Relaxed surfaces of CaLaPbOF5 (P3m1)

Miller indices refer to the conventional cell with roughly a = 4.0 Å, c = 9.9 Å. A slab's termination, or an adsorbate's site, needn't be the most stable one. Unless it was free, the lattice is the bulk crystal's, which may come from another functional.

A (01-11) slab (4 Ca, 20 F, 4 La, 4 O and 4 Pb atoms), relaxed in r2SCAN with the first 18 atoms held:
36
Lattice="4.0381 0 0 -2.0191 10.5289 0 0 0 27.296" pbc="T T F"
F 0 0.219 11.119
F 0 7.011 11.199
F 2.019 3.341 11.255
Ca 2.019 1.142 12.029
La 0 4.682 12.019
Pb 2.019 8.148 12.034
F 0 2.339 12.844
F 0 9.504 12.792
O 2.019 5.749 12.879
F 2.019 1.381 14.417
F 2.019 8.173 14.497
F 0 4.502 14.554
Ca 0 2.304 15.328
La 2.019 5.843 15.317
Pb 0 9.309 15.333
F 0 0.137 16.091
F 2.019 3.501 16.142
O 0 6.91 16.177
F 2.019 5.538 7.647
F 0 2.2 7.973
F 0 9.658 8.098
Pb 0 6.835 8.64
La 2.019 3.473 8.806
Ca 2.019 10.46 8.87
F 2.019 8.102 9.389
F 2.019 1.239 9.639
O 0 4.603 9.564
F 0 2.536 17.607
F 0 9.467 17.738
F 2.019 5.624 17.757
Ca 2.019 3.404 18.489
La 0 7.014 18.59
Pb 2.019 10.391 18.815
O 2.019 8.08 19.174
F 0 4.662 19.327
F 2.019 1.381 19.432

A (11-20) slab (6 Ca, 30 F, 6 La, 6 O and 6 Pb atoms), relaxed in r2SCAN:
54
Lattice="6.9942 0 0 0 9.9312 0 0 0 25.7353" pbc="T T F"
F 2.127 5.61 7.46
Pb 4.567 6.334 7.653
F 6.959 2.349 7.812
F 0.006 7.753 7.858
F 2.166 0.838 7.994
La 2.295 3.253 8.033
F 4.83 9.637 7.985
Ca 6.985 0.026 8.223
O 4.394 4.191 8.155
F 3.592 7.471 9.449
F 5.875 5.871 9.638
Pb 1.175 6.638 9.587
La 5.83 3.349 9.822
O 1.203 3.991 9.844
Ca 3.535 9.837 9.764
F 3.522 2.231 9.911
F 1.258 9.213 10.011
F 5.983 0.895 10.063
O 4.713 4.102 11.829
Pb 4.695 6.569 11.841
F 4.622 9.26 11.774
F 0.064 2.39 11.913
La 2.364 3.364 11.902
F 2.312 5.824 11.861
F 0.02 7.564 11.866
F 2.301 0.852 11.957
Ca 0.039 9.894 11.973
F 5.798 0.852 13.778
F 3.562 2.39 13.823
La 5.861 3.364 13.834
Ca 3.536 9.894 13.763
O 1.216 4.102 13.906
F 5.809 5.824 13.874
Pb 1.198 6.569 13.894
F 3.517 7.564 13.87
F 1.124 9.26 13.962
F 2.486 0.895 15.672
F 4.755 9.213 15.724
F 0.025 2.231 15.825
La 2.333 3.349 15.913
O 4.7 3.991 15.891
Ca 0.038 9.837 15.971
F 2.378 5.871 16.097
Pb 4.672 6.638 16.148
F 0.095 7.471 16.286
Ca 3.488 0.026 17.512
O 0.897 4.191 17.58
F 5.663 0.838 17.741
La 5.793 3.253 17.702
F 1.333 9.637 17.75
F 3.462 2.349 17.923
F 3.503 7.753 17.877
Pb 1.07 6.334 18.082
F 5.625 5.61 18.275

A (0001) slab (2 Ca, 10 F, 2 La, 2 O and 2 Pb atoms), relaxed in r2SCAN with the first 9 atoms held:
18
Lattice="4.0381 0 0 -2.0191 3.4971 0 0 0 33.7736" pbc="T T F"
O 2.019 1.166 12.451
F 0 2.331 14.2
Pb 2.019 1.166 14.995
F 0 0 16.022
F 2.019 1.166 17.751
Ca 0 0 18.319
F 0 2.331 19.178
F 0 0 20.651
La 0 2.331 21.662
F 2.019 1.166 7.75
Ca 0 0 8.454
F 0 2.331 9.217
F 0 0 10.702
La 0 2.331 11.791
O 2.019 1.166 22.321
F 0 2.331 24.047
Pb 2.019 1.166 24.937
F 0 0 25.726

A (01-12) slab (4 Ca, 20 F, 4 La, 4 O and 4 Pb atoms), relaxed in r2SCAN with the first 14 atoms held:
36
Lattice="4.0381 0 0 0 12.1469 0 0 0 27.0694" pbc="T T F"
F 0 10.252 11.536
F 2.019 3.903 11.73
La 0 5.401 12.101
F 0 0.861 12.447
O 2.019 6.661 12.639
Ca 2.019 1.997 13.073
F 0 3.37 13.531
F 2.019 9.433 13.538
Pb 0 10.754 14.034
F 2.019 0.119 14.395
F 0 5.916 14.589
La 2.019 7.414 14.96
F 2.019 2.875 15.306
O 0 8.675 15.498
F 2.019 4.668 7.513
Pb 0 6.254 8.205
F 0 1.864 8.87
F 2.019 7.241 8.933
La 2.019 3.256 9.328
O 0 4.591 9.737
F 2.019 11.175 9.699
Ca 0 12.121 10.326
F 0 7.327 10.593
F 2.019 1.405 10.778
Pb 2.019 8.673 11.091
Ca 0 3.88 15.975
F 0 11.523 16.336
F 2.019 5.342 16.369
Pb 2.019 0.572 17.073
F 0 2.086 17.305
F 2.019 7.874 17.38
La 0 9.46 17.772
O 2.019 10.6 18.103
F 0 4.897 18.182
Ca 2.019 6.003 18.512
F 0 7.352 19.156
